Relaxed surfaces of MgNb3Ru4 (Im-3m)

Miller indices refer to the conventional cell with roughly a = 6.3 Å. A slab's termination, or an adsorbate's site, needn't be the most stable one. Unless it was free, the lattice is the bulk crystal's, which may come from another functional.

A (110) slab (2 Mg, 6 Nb and 8 Ru atoms), relaxed in RPBE with the first 8 atoms held:
16
Lattice="5.4871 0 0 -1.829 5.1733 0 0 0 21.5003" pbc="T T F"
Mg 1.829 2.587 5.878
Nb 0 0 6.189
Ru 2.744 0 6.379
Ru -0.915 2.587 6.379
Ru 0.915 1.293 8.38
Nb 3.658 1.293 8.38
Nb 0 3.88 8.38
Ru 2.744 3.88 8.38
Mg 0 0 10.601
Ru 2.744 0 10.706
Ru -0.915 2.587 10.706
Nb 1.829 2.587 10.697
Ru 0.95 1.344 12.769
Ru 2.708 3.83 12.769
Nb 3.748 1.23 12.897
Nb -0.09 3.943 12.897

A (110) slab (2 Mg, 6 Nb and 8 Ru atoms), relaxed in RPBE with the first 8 atoms held:
16
Lattice="5.4871 0 0 -1.829 5.1733 0 0 0 21.5003" pbc="T T F"
Nb 3.736 1.238 6.151
Nb -0.078 3.935 6.151
Ru 0.953 1.348 6.281
Ru 2.705 3.826 6.281
Mg 0 0 8.38
Ru 2.744 0 8.38
Ru -0.915 2.587 8.38
Nb 1.829 2.587 8.38
Ru 0.907 1.283 10.654
Nb 3.618 1.322 10.702
Nb 0.04 3.852 10.702
Ru 2.751 3.89 10.654
Ru 2.744 0 12.687
Ru -0.915 2.587 12.687
Nb 0 0 12.847
Mg 1.829 2.587 13.191

A (110) slab with H added as an adsorbate (1 H, 4 Mg, 12 Nb and 16 Ru atoms), relaxed in RPBE with the first 16 atoms held:
33
Lattice="3.6581 5.1733 0 -7.3162 5.1733 0 0 0 21.5003" pbc="T T F"
Mg -3.658 2.587 5.878
Mg 1.829 2.587 5.878
Nb 0 0 6.189
Nb -1.829 5.173 6.189
Ru -0.915 2.587 6.379
Ru -4.573 5.173 6.379
Ru 0.915 5.173 6.379
Ru -2.744 7.76 6.379
Nb -1.829 1.293 8.38
Ru 0.915 1.293 8.38
Nb -5.487 3.88 8.38
Ru -2.744 3.88 8.38
Nb 0 3.88 8.38
Ru 2.744 3.88 8.38
Nb -3.658 6.467 8.38
Ru -0.915 6.467 8.38
Mg -0.007 0.007 10.607
Mg -1.833 5.17 10.602
Ru -0.91 2.589 10.682
Nb 1.829 2.591 10.701
Ru -4.578 5.179 10.712
Ru 0.906 5.178 10.703
Ru -2.744 7.764 10.689
Nb -0.004 7.756 10.688
Ru -4.599 9.011 12.749
Ru 0.816 1.38 12.788
Ru -2.746 3.803 12.753
Ru -0.92 6.51 12.761
Nb -0.067 3.908 12.923
Nb -3.584 6.434 12.906
Nb 1.861 6.433 12.916
Nb -1.891 9.058 12.899
H -5.391 5.768 13.958

A (110) slab with H added as an adsorbate (1 H, 4 Mg, 12 Nb and 16 Ru atoms), relaxed in RPBE with the first 16 atoms held:
33
Lattice="3.6581 5.1733 0 -7.3162 5.1733 0 0 0 21.5003" pbc="T T F"
Nb -1.751 1.238 6.151
Nb -5.565 3.935 6.151
Nb -0.078 3.935 6.151
Nb -3.58 6.412 6.151
Ru 0.953 1.348 6.281
Ru -2.782 3.826 6.281
Ru 2.705 3.826 6.281
Ru -0.876 6.521 6.281
Mg 0 0 8.38
Nb -3.658 2.587 8.38
Ru -0.915 2.587 8.38
Nb 1.829 2.587 8.38
Ru -4.573 5.173 8.38
Mg -1.829 5.173 8.38
Ru 0.915 5.173 8.38
Ru -2.744 7.76 8.38
Ru -6.397 6.466 10.642
Nb 0.013 3.844 10.684
Nb -5.455 3.858 10.693
Ru -2.734 3.911 10.661
Ru 2.747 3.928 10.674
Ru -0.902 6.449 10.651
Nb -3.692 6.487 10.702
Nb 1.789 6.492 10.697
Ru -0.93 2.563 12.676
Ru -4.592 5.171 12.686
Ru 0.833 5.188 12.728
Ru -2.734 7.748 12.674
Nb -1.808 5.187 12.87
Nb 3.646 5.165 12.866
Mg -3.662 2.597 13.186
Mg 1.811 2.581 13.151
H 1.95 4.666 13.996

A (110) slab with H added as an adsorbate (1 H, 4 Mg, 12 Nb and 16 Ru atoms), relaxed in RPBE with the first 16 atoms held:
33
Lattice="3.6581 5.1733 0 -7.3162 5.1733 0 0 0 21.5003" pbc="T T F"
Mg -3.658 2.587 5.878
Mg 1.829 2.587 5.878
Nb 0 0 6.189
Nb -1.829 5.173 6.189
Ru -0.915 2.587 6.379
Ru -4.573 5.173 6.379
Ru 0.915 5.173 6.379
Ru -2.744 7.76 6.379
Nb -1.829 1.293 8.38
Ru 0.915 1.293 8.38
Nb -5.487 3.88 8.38
Ru -2.744 3.88 8.38
Nb 0 3.88 8.38
Ru 2.744 3.88 8.38
Nb -3.658 6.467 8.38
Ru -0.915 6.467 8.38
Mg -7.314 5.172 10.6
Mg -1.83 5.174 10.596
Nb -3.659 2.588 10.685
Ru -0.913 2.586 10.708
Ru -4.573 5.173 10.704
Ru 0.916 5.172 10.708
Nb -5.484 7.758 10.694
Ru -2.744 7.76 10.704
Ru -2.774 3.844 12.757
Ru -6.371 6.504 12.787
Ru -0.891 6.508 12.757
Ru -4.597 9.012 12.787
Nb -1.772 1.253 12.896
Nb -5.545 3.921 12.91
Nb -0.094 3.947 12.909
Nb -3.553 6.392 12.913
H 1.586 2.759 13.838

A (110) slab with H added as an adsorbate (1 H, 4 Mg, 12 Nb and 16 Ru atoms), relaxed in RPBE with the first 16 atoms held:
33
Lattice="3.6581 5.1733 0 -7.3162 5.1733 0 0 0 21.5003" pbc="T T F"
Nb -1.751 1.238 6.151
Nb -5.565 3.935 6.151
Nb -0.078 3.935 6.151
Nb -3.58 6.412 6.151
Ru 0.953 1.348 6.281
Ru -2.782 3.826 6.281
Ru 2.705 3.826 6.281
Ru -0.876 6.521 6.281
Mg 0 0 8.38
Nb -3.658 2.587 8.38
Ru -0.915 2.587 8.38
Nb 1.829 2.587 8.38
Ru -4.573 5.173 8.38
Mg -1.829 5.173 8.38
Ru 0.915 5.173 8.38
Ru -2.744 7.76 8.38
Ru 0.875 1.304 10.663
Nb -5.448 3.856 10.706
Ru -2.704 3.869 10.663
Nb 0.054 3.873 10.674
Ru -0.947 6.448 10.662
Nb -3.697 6.49 10.706
Nb 1.775 6.474 10.674
Ru -4.541 9.072 10.662
Ru -0.915 2.587 12.741
Ru -4.573 5.173 12.677
Ru 0.915 5.173 12.672
Ru -2.744 7.76 12.691
Nb -0.012 0.028 12.868
Nb -1.817 5.146 12.868
Mg -3.639 2.58 13.204
Mg 1.81 2.593 13.204
H -0.915 2.587 14.414

A (110) slab with N added as an adsorbate (4 Mg, 1 N, 12 Nb and 16 Ru atoms), relaxed in RPBE with the first 16 atoms held:
33
Lattice="3.6581 5.1733 0 -7.3162 5.1733 0 0 0 21.5003" pbc="T T F"
Mg -3.658 2.587 5.878
Mg 1.829 2.587 5.878
Nb 0 0 6.189
Nb -1.829 5.173 6.189
Ru -0.915 2.587 6.379
Ru -4.573 5.173 6.379
Ru 0.915 5.173 6.379
Ru -2.744 7.76 6.379
Nb -1.829 1.293 8.38
Ru 0.915 1.293 8.38
Nb -5.487 3.88 8.38
Ru -2.744 3.88 8.38
Nb 0 3.88 8.38
Ru 2.744 3.88 8.38
Nb -3.658 6.467 8.38
Ru -0.915 6.467 8.38
Ru -4.583 5.177 10.628
Mg -1.834 5.157 10.625
Ru 0.917 5.163 10.619
Mg 3.649 5.173 10.618
Ru -0.916 2.573 10.686
Nb 1.831 2.624 10.7
Nb 0.009 7.739 10.706
Ru -2.745 7.757 10.682
Ru -6.21 6.405 12.738
Ru -0.857 6.499 12.732
Ru 2.677 3.834 12.777
Ru -3.001 3.983 12.813
Nb -5.532 3.926 12.917
Nb -3.636 6.44 12.915
Nb -1.772 1.339 12.992
Nb -0.082 3.935 12.989
N -1.496 3.003 13.977

A (110) slab with N added as an adsorbate (4 Mg, 1 N, 12 Nb and 16 Ru atoms), relaxed in RPBE with the first 16 atoms held:
33
Lattice="3.6581 5.1733 0 -7.3162 5.1733 0 0 0 21.5003" pbc="T T F"
Mg -3.658 2.587 5.878
Mg 1.829 2.587 5.878
Nb 0 0 6.189
Nb -1.829 5.173 6.189
Ru -0.915 2.587 6.379
Ru -4.573 5.173 6.379
Ru 0.915 5.173 6.379
Ru -2.744 7.76 6.379
Nb -1.829 1.293 8.38
Ru 0.915 1.293 8.38
Nb -5.487 3.88 8.38
Ru -2.744 3.88 8.38
Nb 0 3.88 8.38
Ru 2.744 3.88 8.38
Nb -3.658 6.467 8.38
Ru -0.915 6.467 8.38
Ru -0.915 2.587 10.644
Mg -7.306 5.179 10.624
Mg -1.839 5.168 10.624
Ru -2.744 7.76 10.594
Ru -4.573 5.173 10.695
Ru 0.915 5.173 10.692
Nb -5.459 7.769 10.697
Nb -0.028 7.751 10.697
Ru -0.909 6.541 12.747
Ru -4.578 8.979 12.747
Ru 0.749 1.496 12.793
Ru -2.578 3.677 12.793
Nb -1.788 1.28 12.932
Nb -0.041 3.893 12.932
Nb -5.523 3.906 12.972
Nb -3.623 6.441 12.972
N -4.573 5.173 14.076
